Relaxed surfaces of Ni26Bi15S16 (P1)

Miller indices refer to the conventional cell with roughly a = 11.0 Å, b = 16.1 Å, c = 7.9 Å, alpha = 90.6°, beta = 134.0°, gamma = 90.0°. A slab's termination, or an adsorbate's site, needn't be the most stable one. Unless it was free, the lattice is the bulk crystal's, which may come from another functional.

A (001) slab (30 Bi, 52 Ni and 32 S atoms), relaxed in RPBE with the first 41 atoms held:
114
Lattice="11.2349 0 0 -0.0263 16.5404 0 0 0 24.1428" pbc="T T F"
Ni 4.219 0.11 9.608
Ni 9.999 0.209 10.403
Bi 1.555 0.186 10.536
Bi 7.198 4.306 10.537
Bi 1.531 8.419 10.522
Bi 7.188 0.206 10.625
Bi 7.143 12.566 10.554
Ni 4.393 4.242 10.67
Bi 1.529 4.293 10.65
Bi 7.176 8.41 10.664
Bi 1.47 12.547 10.718
S 4.361 1.996 10.836
Ni 4.352 12.586 10.769
S 9.975 2.341 10.877
S 9.998 6.244 10.873
S 4.364 6.433 10.894
Ni 9.996 8.437 10.865
S 4.351 10.389 10.909
S 9.941 10.625 10.924
S 4.389 14.811 10.908
S 9.922 14.651 11.029
Ni 9.435 15.153 13.113
Ni 7.216 0.187 13.406
S 1.536 2.046 13.41
S 7.221 2.356 13.392
Ni 1.609 4.237 13.437
S 7.21 6.203 13.397
S 1.569 6.436 13.412
S 1.558 10.334 13.433
S 7.166 10.594 13.446
S 1.582 14.741 13.446
Ni 7.151 8.396 13.466
Ni 1.597 12.539 13.487
S 7.262 14.557 13.46
Bi 4.475 0.11 13.626
Bi 4.4 4.242 13.592
Bi 9.988 8.392 13.686
Bi 4.395 12.589 13.681
Bi 10.031 4.206 13.752
Bi 4.388 8.413 13.788
Bi 10.054 12.555 13.802
S 7.147 2.153 7.476
S 1.576 2.399 7.462
S 1.574 6.316 7.465
S 7.162 6.443 7.481
S 7.146 10.445 7.508
S 1.539 10.621 7.517
S 1.702 14.679 7.524
S 7.202 14.75 7.492
Ni 3.828 15.321 7.544
Bi 10.073 0.172 7.723
Bi 10.03 4.308 7.729
Bi 4.396 4.257 7.843
Bi 4.344 8.449 7.823
Bi 10.031 12.632 7.83
Ni 1.595 0.268 7.871
Ni 7.242 4.295 7.887
Ni 1.502 8.462 7.882
Bi 9.963 8.468 7.917
Ni 7.243 12.601 7.898
Bi 4.452 12.705 7.871
Ni 8.616 2.257 9.138
Ni 5.839 2.298 9.241
Ni 0.123 2.367 9.172
Ni 2.905 2.369 9.224
Ni 0.167 6.264 9.169
Ni 8.611 6.344 9.154
Ni 2.988 6.382 9.18
Ni 5.768 6.469 9.206
Ni 2.963 10.491 9.216
Ni 0.125 10.594 9.231
Ni 8.58 10.572 9.188
Ni 0.102 14.682 9.247
Ni 5.858 14.669 9.221
Ni 8.596 14.666 9.244
Ni 5.795 10.331 9.26
Ni 2.74 14.446 9.503
Ni 2.991 2.161 15.062
Ni 5.77 2.342 15.068
Ni 5.791 6.185 15.078
Ni 8.583 6.273 15.122
Ni 0.165 6.432 15.11
Ni 2.97 6.352 15.109
Ni 2.955 10.439 15.136
Ni 5.758 10.61 15.14
Ni 2.996 14.657 15.128
Ni 0.242 2.227 15.176
Ni 8.516 2.312 15.165
Ni 0.183 10.271 15.157
Ni 8.544 10.48 15.167
Ni 5.781 14.505 15.162
Ni 0.234 14.561 15.154
Ni 8.451 14.421 15.335
Ni 9.932 0.063 15.706
Ni 4.397 0.147 16.281
Bi 7.199 0.134 16.352
Ni 10.037 4.208 16.363
Bi 1.614 4.259 16.398
Ni 4.39 8.389 16.43
Bi 7.165 8.375 16.377
Bi 1.605 12.517 16.43
Ni 10.034 12.524 16.419
Bi 1.554 0.137 16.472
Bi 7.176 4.266 16.555
Bi 1.564 8.36 16.551
Bi 7.136 12.488 16.659
S 9.992 2.02 16.791
S 4.382 2.277 16.783
S 4.401 6.234 16.804
S 10.003 6.337 16.833
S 9.994 10.39 16.852
S 4.36 10.534 16.852
S 4.365 14.572 16.862
S 10.035 14.695 16.86

A (001) slab (30 Bi, 52 Ni and 32 S atoms), relaxed in RPBE with the first 70 atoms held:
114
Lattice="11.2349 0 0 -0.0263 16.5404 0 0 0 24.1428" pbc="T T F"
S 7.147 2.153 6.226
S 1.576 2.399 6.212
S 1.574 6.316 6.215
S 7.162 6.443 6.231
S 7.202 14.75 6.242
S 7.146 10.445 6.258
S 1.539 10.621 6.267
S 1.702 14.679 6.274
Ni 3.828 15.321 6.294
Bi 10.073 0.172 6.473
Bi 10.03 4.308 6.479
Ni 1.595 0.268 6.621
Bi 4.396 4.257 6.593
Ni 7.242 4.295 6.637
Bi 4.344 8.449 6.573
Ni 1.502 8.462 6.632
Ni 7.243 12.601 6.648
Bi 10.031 12.632 6.58
Bi 4.452 12.705 6.621
Bi 9.963 8.468 6.667
Ni 8.616 2.257 7.888
Ni 0.123 2.367 7.922
Ni 0.167 6.264 7.919
Ni 8.611 6.344 7.904
Ni 2.988 6.382 7.93
Ni 8.58 10.572 7.938
Ni 5.839 2.298 7.991
Ni 2.905 2.369 7.974
Ni 5.768 6.469 7.956
Ni 5.795 10.331 8.01
Ni 2.963 10.491 7.966
Ni 0.125 10.594 7.981
Ni 0.102 14.682 7.997
Ni 5.858 14.669 7.971
Ni 8.596 14.666 7.994
Ni 2.74 14.446 8.253
Ni 4.219 0.11 8.358
Ni 9.999 0.209 9.153
Bi 1.555 0.186 9.286
Bi 7.198 4.306 9.287
Bi 1.531 8.419 9.272
Bi 7.143 12.566 9.304
Bi 7.188 0.206 9.375
Ni 4.393 4.242 9.42
Bi 1.529 4.293 9.4
Bi 7.176 8.41 9.414
Bi 1.47 12.547 9.468
Ni 4.352 12.586 9.519
S 4.361 1.996 9.586
S 9.975 2.341 9.627
S 9.998 6.244 9.623
S 4.364 6.433 9.644
Ni 9.996 8.437 9.615
S 4.351 10.389 9.659
S 9.941 10.625 9.674
S 4.389 14.811 9.658
S 9.922 14.651 9.779
Ni 9.435 15.153 11.863
S 7.221 2.356 12.142
S 7.21 6.203 12.147
Ni 7.216 0.187 12.156
S 1.536 2.046 12.16
Ni 1.609 4.237 12.187
S 1.569 6.436 12.162
Ni 7.151 8.396 12.216
S 1.558 10.334 12.183
S 7.166 10.594 12.196
Ni 1.597 12.539 12.237
S 7.262 14.557 12.21
S 1.582 14.741 12.196
Bi 4.488 0.108 12.392
Bi 10.034 4.193 12.398
Bi 4.401 4.251 12.362
Bi 4.393 8.402 12.387
Bi 10.006 8.384 12.441
Bi 4.394 12.548 12.423
Bi 10.054 12.52 12.415
Ni 2.99 2.152 13.813
Ni 5.771 2.337 13.82
Ni 5.787 6.206 13.823
Ni 2.977 6.358 13.845
Ni 0.233 2.226 13.909
Ni 8.525 2.307 13.896
Ni 8.591 6.258 13.856
Ni 0.163 6.412 13.851
Ni 0.182 10.27 13.9
Ni 2.964 10.406 13.871
Ni 8.549 10.465 13.9
Ni 5.754 10.573 13.88
Ni 0.21 14.512 13.87
Ni 5.778 14.485 13.906
Ni 2.997 14.639 13.871
Ni 8.452 14.397 14.07
Ni 9.943 0.042 14.458
Ni 4.398 0.131 15.042
Ni 10.04 4.204 15.032
Ni 4.405 8.373 15.044
Bi 7.205 0.119 15.086
Bi 1.613 4.256 15.136
Bi 7.173 8.364 15.126
Ni 10.046 12.492 15.061
Bi 1.534 0.115 15.184
Bi 1.606 12.494 15.164
Bi 7.177 4.267 15.286
Bi 1.567 8.35 15.291
Bi 7.136 12.463 15.389
S 9.989 2.02 15.523
S 4.381 2.262 15.536
S 4.398 6.243 15.543
S 10.002 6.317 15.569
S 9.99 10.381 15.588
S 4.36 10.49 15.587
S 4.364 14.552 15.607
S 10.031 14.654 15.586

A (001) slab (30 Bi, 52 Ni and 32 S atoms), relaxed in RPBE with the first 76 atoms held:
114
Lattice="11.2349 0 0 -0.0263 16.5404 0 0 0 24.1428" pbc="T T F"
S 9.994 10.39 6.041
S 4.36 10.534 6.041
S 4.365 14.572 6.031
S 10.035 14.695 6.033
S 9.992 2.02 6.102
S 4.382 2.277 6.11
S 4.401 6.234 6.089
S 10.003 6.337 6.06
Bi 7.136 12.488 6.233
Bi 7.176 4.266 6.338
Bi 1.564 8.36 6.342
Bi 1.554 0.137 6.421
Bi 7.199 0.134 6.541
Ni 10.037 4.208 6.53
Bi 1.614 4.259 6.494
Ni 4.39 8.389 6.462
Bi 7.165 8.375 6.515
Bi 1.605 12.517 6.463
Ni 10.034 12.524 6.474
Ni 4.397 0.147 6.612
Ni 9.932 0.063 7.186
Ni 8.451 14.421 7.558
Ni 0.242 2.227 7.717
Ni 8.516 2.312 7.727
Ni 0.183 10.271 7.736
Ni 8.544 10.48 7.726
Ni 5.781 14.505 7.731
Ni 0.234 14.561 7.739
Ni 2.991 2.161 7.831
Ni 5.77 2.342 7.825
Ni 5.791 6.185 7.815
Ni 8.583 6.273 7.77
Ni 0.165 6.432 7.783
Ni 2.97 6.352 7.784
Ni 2.955 10.439 7.757
Ni 5.758 10.61 7.753
Ni 2.996 14.657 7.765
Bi 10.031 4.206 9.141
Bi 4.388 8.413 9.104
Bi 10.054 12.555 9.091
Bi 9.988 8.392 9.207
Bi 4.395 12.589 9.211
Bi 4.475 0.11 9.267
Bi 4.4 4.242 9.3
Ni 7.151 8.396 9.427
S 7.166 10.594 9.447
Ni 1.597 12.539 9.405
S 7.262 14.557 9.432
S 1.582 14.741 9.447
Ni 7.216 0.187 9.486
S 1.536 2.046 9.482
S 7.221 2.356 9.501
Ni 1.609 4.237 9.456
S 7.21 6.203 9.496
S 1.569 6.436 9.48
S 1.558 10.334 9.46
Ni 9.435 15.153 9.779
S 9.922 14.651 11.863
S 9.975 2.341 12.015
S 9.998 6.244 12.02
S 4.364 6.433 11.998
Ni 9.996 8.437 12.027
S 4.351 10.389 11.983
S 9.941 10.625 11.969
S 4.389 14.811 11.985
S 4.361 1.996 12.056
Ni 4.352 12.586 12.124
Ni 4.393 4.242 12.222
Bi 1.529 4.293 12.242
Bi 7.176 8.41 12.229
Bi 1.47 12.547 12.175
Bi 7.188 0.206 12.268
Bi 7.143 12.566 12.338
Bi 1.555 0.186 12.357
Bi 7.198 4.306 12.356
Bi 1.531 8.419 12.371
Ni 9.964 0.208 12.539
Ni 4.243 0.118 13.236
Ni 2.741 14.447 13.389
Ni 5.794 10.332 13.634
Ni 5.84 2.303 13.652
Ni 0.125 2.363 13.721
Ni 2.905 2.364 13.669
Ni 0.169 6.265 13.723
Ni 8.611 6.343 13.739
Ni 2.99 6.382 13.714
Ni 5.768 6.471 13.687
Ni 2.965 10.49 13.677
Ni 0.126 10.594 13.661
Ni 8.58 10.574 13.706
Ni 0.104 14.691 13.652
Ni 5.859 14.67 13.672
Ni 8.598 14.66 13.652
Ni 8.618 2.26 13.759
Ni 1.582 0.268 15.019
Bi 4.398 4.257 15.049
Ni 7.248 4.295 15.005
Ni 1.495 8.463 15.01
Bi 9.961 8.469 14.976
Ni 7.248 12.604 14.993
Bi 4.453 12.712 15.021
Bi 4.342 8.45 15.07
Bi 10.037 12.631 15.064
Bi 10.066 0.17 15.197
Bi 10.036 4.31 15.164
Ni 3.836 15.343 15.329
S 7.147 2.154 15.419
S 1.576 2.398 15.431
S 1.575 6.317 15.428
S 7.162 6.442 15.411
S 7.144 10.449 15.384
S 1.541 10.622 15.376
S 1.712 14.681 15.369
S 7.2 14.752 15.402

A (001) slab with H added as an adsorbate (30 Bi, 1 H, 52 Ni and 32 S atoms), relaxed in RPBE with the first 76 atoms held:
115
Lattice="11.2349 0 0 -0.0263 16.5404 0 0 0 24.1428" pbc="T T F"
S 9.994 10.39 6.041
S 4.36 10.534 6.041
S 4.365 14.572 6.031
S 10.035 14.695 6.033
S 9.992 2.02 6.102
S 4.382 2.277 6.11
S 4.401 6.234 6.089
S 10.003 6.337 6.06
Bi 7.136 12.488 6.233
Bi 7.176 4.266 6.338
Bi 1.564 8.36 6.342
Bi 1.554 0.137 6.421
Bi 7.199 0.134 6.541
Ni 10.037 4.208 6.53
Bi 1.614 4.259 6.494
Ni 4.39 8.389 6.462
Bi 7.165 8.375 6.515
Bi 1.605 12.517 6.463
Ni 10.034 12.524 6.474
Ni 4.397 0.147 6.612
Ni 9.932 0.063 7.186
Ni 8.451 14.421 7.558
Ni 0.242 2.227 7.717
Ni 8.516 2.312 7.727
Ni 0.183 10.271 7.736
Ni 8.544 10.48 7.726
Ni 5.781 14.505 7.731
Ni 0.234 14.561 7.739
Ni 2.991 2.161 7.831
Ni 5.77 2.342 7.825
Ni 5.791 6.185 7.815
Ni 8.583 6.273 7.77
Ni 0.165 6.432 7.783
Ni 2.97 6.352 7.784
Ni 2.955 10.439 7.757
Ni 5.758 10.61 7.753
Ni 2.996 14.657 7.765
Bi 10.031 4.206 9.141
Bi 4.388 8.413 9.104
Bi 10.054 12.555 9.091
Bi 9.988 8.392 9.207
Bi 4.395 12.589 9.211
Bi 4.475 0.11 9.267
Bi 4.4 4.242 9.3
Ni 7.151 8.396 9.427
S 7.166 10.594 9.447
Ni 1.597 12.539 9.405
S 7.262 14.557 9.432
S 1.582 14.741 9.447
Ni 7.216 0.187 9.486
S 1.536 2.046 9.482
S 7.221 2.356 9.501
Ni 1.609 4.237 9.456
S 7.21 6.203 9.496
S 1.569 6.436 9.48
S 1.558 10.334 9.46
Ni 9.435 15.153 9.779
S 9.922 14.651 11.863
S 9.975 2.341 12.015
S 9.998 6.244 12.02
S 4.364 6.433 11.998
Ni 9.996 8.437 12.027
S 4.351 10.389 11.983
S 9.941 10.625 11.969
S 4.389 14.811 11.985
S 4.361 1.996 12.056
Ni 4.352 12.586 12.124
Ni 4.393 4.242 12.222
Bi 1.529 4.293 12.242
Bi 7.176 8.41 12.229
Bi 1.47 12.547 12.175
Bi 7.188 0.206 12.268
Bi 7.143 12.566 12.338
Bi 1.555 0.186 12.357
Bi 7.198 4.306 12.356
Bi 1.531 8.419 12.371
Ni 9.98 0.211 12.528
Ni 4.388 0.171 13.306
Ni 2.72 14.44 13.37
Ni 5.793 10.327 13.639
Ni 8.614 14.634 13.65
Ni 0.092 14.678 13.614
Ni 0.121 2.345 13.73
Ni 5.85 2.341 13.653
Ni 2.894 2.354 13.664
Ni 0.168 6.257 13.723
Ni 8.617 6.339 13.746
Ni 2.991 6.382 13.715
Ni 5.769 6.469 13.69
Ni 2.978 10.489 13.696
Ni 8.586 10.541 13.707
Ni 0.128 10.581 13.655
Ni 8.622 2.26 13.765
Ni 5.858 14.684 13.789
H 5.027 16.124 14.722
Ni 1.514 0.189 15.015
Bi 4.387 4.262 15.049
Ni 7.239 4.3 15.004
Ni 1.518 8.446 15.006
Bi 9.973 8.456 14.984
Ni 7.206 12.538 14.986
Bi 4.393 12.685 15.028
Bi 4.358 8.445 15.082
Bi 10.018 12.608 15.064
Bi 10.029 0.171 15.19
Bi 10.036 4.301 15.168
Ni 3.73 15.339 15.319
S 7.155 2.164 15.423
S 1.583 2.319 15.428
S 1.575 6.3 15.427
S 7.164 6.445 15.413
S 7.149 10.391 15.385
S 1.532 10.603 15.378
S 1.642 14.58 15.38
S 7.326 14.654 15.45

A (001) slab with H added as an adsorbate (30 Bi, 1 H, 52 Ni and 32 S atoms), relaxed in RPBE with the first 76 atoms held:
115
Lattice="11.2349 0 0 -0.0263 16.5404 0 0 0 24.1428" pbc="T T F"
S 9.994 10.39 6.041
S 4.36 10.534 6.041
S 4.365 14.572 6.031
S 10.035 14.695 6.033
S 9.992 2.02 6.102
S 4.382 2.277 6.11
S 4.401 6.234 6.089
S 10.003 6.337 6.06
Bi 7.136 12.488 6.233
Bi 7.176 4.266 6.338
Bi 1.564 8.36 6.342
Bi 1.554 0.137 6.421
Bi 7.199 0.134 6.541
Ni 10.037 4.208 6.53
Bi 1.614 4.259 6.494
Ni 4.39 8.389 6.462
Bi 7.165 8.375 6.515
Bi 1.605 12.517 6.463
Ni 10.034 12.524 6.474
Ni 4.397 0.147 6.612
Ni 9.932 0.063 7.186
Ni 8.451 14.421 7.558
Ni 0.242 2.227 7.717
Ni 8.516 2.312 7.727
Ni 0.183 10.271 7.736
Ni 8.544 10.48 7.726
Ni 5.781 14.505 7.731
Ni 0.234 14.561 7.739
Ni 2.991 2.161 7.831
Ni 5.77 2.342 7.825
Ni 5.791 6.185 7.815
Ni 8.583 6.273 7.77
Ni 0.165 6.432 7.783
Ni 2.97 6.352 7.784
Ni 2.955 10.439 7.757
Ni 5.758 10.61 7.753
Ni 2.996 14.657 7.765
Bi 10.031 4.206 9.141
Bi 4.388 8.413 9.104
Bi 10.054 12.555 9.091
Bi 9.988 8.392 9.207
Bi 4.395 12.589 9.211
Bi 4.475 0.11 9.267
Bi 4.4 4.242 9.3
Ni 7.151 8.396 9.427
S 7.166 10.594 9.447
Ni 1.597 12.539 9.405
S 7.262 14.557 9.432
S 1.582 14.741 9.447
Ni 7.216 0.187 9.486
S 1.536 2.046 9.482
S 7.221 2.356 9.501
Ni 1.609 4.237 9.456
S 7.21 6.203 9.496
S 1.569 6.436 9.48
S 1.558 10.334 9.46
Ni 9.435 15.153 9.779
S 9.922 14.651 11.863
S 9.975 2.341 12.015
S 9.998 6.244 12.02
S 4.364 6.433 11.998
Ni 9.996 8.437 12.027
S 4.351 10.389 11.983
S 9.941 10.625 11.969
S 4.389 14.811 11.985
S 4.361 1.996 12.056
Ni 4.352 12.586 12.124
Ni 4.393 4.242 12.222
Bi 1.529 4.293 12.242
Bi 7.176 8.41 12.229
Bi 1.47 12.547 12.175
Bi 7.188 0.206 12.268
Bi 7.143 12.566 12.338
Bi 1.555 0.186 12.357
Bi 7.198 4.306 12.356
Bi 1.531 8.419 12.371
Ni 9.985 0.209 12.532
Ni 4.404 0.165 13.341
Ni 2.734 14.432 13.378
Ni 5.791 10.331 13.639
Ni 0.097 14.671 13.618
Ni 5.852 2.346 13.658
Ni 0.122 2.354 13.726
Ni 2.887 2.36 13.651
Ni 0.166 6.264 13.723
Ni 8.621 6.347 13.746
Ni 2.991 6.389 13.717
Ni 5.769 6.47 13.692
Ni 2.976 10.492 13.691
Ni 8.59 10.536 13.711
Ni 0.127 10.584 13.659
Ni 5.86 14.609 13.691
Ni 8.61 14.648 13.65
Ni 8.63 2.261 13.767
H 4.682 0.108 14.96
Ni 1.527 0.198 15.023
Bi 4.381 4.273 15.045
Ni 7.239 4.305 15.001
Ni 1.53 8.456 15.006
Bi 9.977 8.461 14.986
Ni 7.232 12.559 14.985
Bi 4.405 12.692 15.035
Bi 4.36 8.447 15.081
Bi 10.022 12.615 15.068
Bi 10.041 0.165 15.195
Bi 10.033 4.301 15.171
Ni 3.737 15.382 15.316
S 7.164 2.173 15.426
S 1.576 2.335 15.422
S 1.573 6.309 15.429
S 7.167 6.45 15.412
S 7.151 10.413 15.384
S 1.539 10.612 15.377
S 1.655 14.587 15.37
S 7.248 14.69 15.407

A (001) slab with H added as an adsorbate (30 Bi, 1 H, 52 Ni and 32 S atoms), relaxed in RPBE with the first 76 atoms held:
115
Lattice="11.2349 0 0 -0.0263 16.5404 0 0 0 24.1428" pbc="T T F"
S 9.994 10.39 6.041
S 4.36 10.534 6.041
S 4.365 14.572 6.031
S 10.035 14.695 6.033
S 9.992 2.02 6.102
S 4.382 2.277 6.11
S 4.401 6.234 6.089
S 10.003 6.337 6.06
Bi 7.136 12.488 6.233
Bi 7.176 4.266 6.338
Bi 1.564 8.36 6.342
Bi 1.554 0.137 6.421
Bi 7.199 0.134 6.541
Ni 10.037 4.208 6.53
Bi 1.614 4.259 6.494
Ni 4.39 8.389 6.462
Bi 7.165 8.375 6.515
Bi 1.605 12.517 6.463
Ni 10.034 12.524 6.474
Ni 4.397 0.147 6.612
Ni 9.932 0.063 7.186
Ni 8.451 14.421 7.558
Ni 0.242 2.227 7.717
Ni 8.516 2.312 7.727
Ni 0.183 10.271 7.736
Ni 8.544 10.48 7.726
Ni 5.781 14.505 7.731
Ni 0.234 14.561 7.739
Ni 2.991 2.161 7.831
Ni 5.77 2.342 7.825
Ni 5.791 6.185 7.815
Ni 8.583 6.273 7.77
Ni 0.165 6.432 7.783
Ni 2.97 6.352 7.784
Ni 2.955 10.439 7.757
Ni 5.758 10.61 7.753
Ni 2.996 14.657 7.765
Bi 10.031 4.206 9.141
Bi 4.388 8.413 9.104
Bi 10.054 12.555 9.091
Bi 9.988 8.392 9.207
Bi 4.395 12.589 9.211
Bi 4.475 0.11 9.267
Bi 4.4 4.242 9.3
Ni 7.151 8.396 9.427
S 7.166 10.594 9.447
Ni 1.597 12.539 9.405
S 7.262 14.557 9.432
S 1.582 14.741 9.447
Ni 7.216 0.187 9.486
S 1.536 2.046 9.482
S 7.221 2.356 9.501
Ni 1.609 4.237 9.456
S 7.21 6.203 9.496
S 1.569 6.436 9.48
S 1.558 10.334 9.46
Ni 9.435 15.153 9.779
S 9.922 14.651 11.863
S 9.975 2.341 12.015
S 9.998 6.244 12.02
S 4.364 6.433 11.998
Ni 9.996 8.437 12.027
S 4.351 10.389 11.983
S 9.941 10.625 11.969
S 4.389 14.811 11.985
S 4.361 1.996 12.056
Ni 4.352 12.586 12.124
Ni 4.393 4.242 12.222
Bi 1.529 4.293 12.242
Bi 7.176 8.41 12.229
Bi 1.47 12.547 12.175
Bi 7.188 0.206 12.268
Bi 7.143 12.566 12.338
Bi 1.555 0.186 12.357
Bi 7.198 4.306 12.356
Bi 1.531 8.419 12.371
Ni 9.956 0.21 12.532
Ni 4.23 0.101 13.254
Ni 2.745 14.47 13.392
Ni 5.841 2.294 13.65
Ni 5.801 10.319 13.619
Ni 0.086 14.702 13.648
Ni 5.877 14.652 13.639
Ni 8.602 14.65 13.643
Ni 0.128 2.346 13.719
Ni 2.906 2.355 13.673
Ni 0.17 6.262 13.721
Ni 8.612 6.341 13.743
Ni 2.993 6.379 13.716
Ni 5.763 6.475 13.69
Ni 2.95 10.48 13.658
Ni 0.129 10.586 13.655
Ni 8.581 10.574 13.707
Ni 8.619 2.27 13.759
Ni 1.537 0.209 15.012
Bi 4.399 4.246 15.049
Ni 7.259 4.296 15.003
Ni 1.475 8.459 15.009
Bi 9.947 8.47 14.981
Ni 7.248 12.618 15.001
Bi 4.326 8.468 15.067
Bi 10.053 12.63 15.062
Bi 10.027 0.162 15.196
Bi 10.042 4.305 15.161
Bi 4.499 12.832 15.179
S 1.652 14.612 15.342
S 7.146 2.157 15.419
S 1.578 2.341 15.427
S 1.575 6.314 15.427
S 7.16 6.442 15.411
S 7.133 10.459 15.377
S 1.545 10.618 15.37
S 7.221 14.764 15.379
Ni 3.786 15.327 15.449
H 4.245 14.97 16.845
